Relaxed crystal structures

Ag2ZnGeTe2Se2 (C2), relaxed in r2SCAN+rVV10:
{"group": "C2", "cell": {"a": 13.951, "b": 5.85, "c": 5.827, "beta": 114.17}, "sites": [["Ag", "4c", 0.2483, 0, 0.2862], ["Zn", "2a", 0, 0.4996, 0], ["Ge", "2b", 0, 0.0284, 0.5], ["Te", "4c", 0.123, 0.7636, 0.8621], ["Se", "4c", 0.1094, 0.2555, 0.3609]]}

Ag2ZnGeTe2Se2 (P1), relaxed in r2SCAN+rVV10:
{"group": "P1", "cell": {"a": 6.146, "b": 6.153, "c": 7.107, "alpha": 114.8, "beta": 114.57, "gamma": 89.99}, "sites": [["Ag", "1a", 0, 0.48, 0], ["Ag", "1a", 0.7111, 0.7169, 0.4997], ["Zn", "1a", 0.2752, 0.2225, 0.4995], ["Ge", "1a", 0.5009, 0.0007, -0.0011], ["Te", "1a", 0.8698, 0.8851, 0.2632], ["Te", "1a", 0.1492, 0.6127, 0.7377], ["Se", "1a", 0.3691, 0.3211, 0.2374], ["Se", "1a", 0.6091, 0.1111, 0.7584]]}
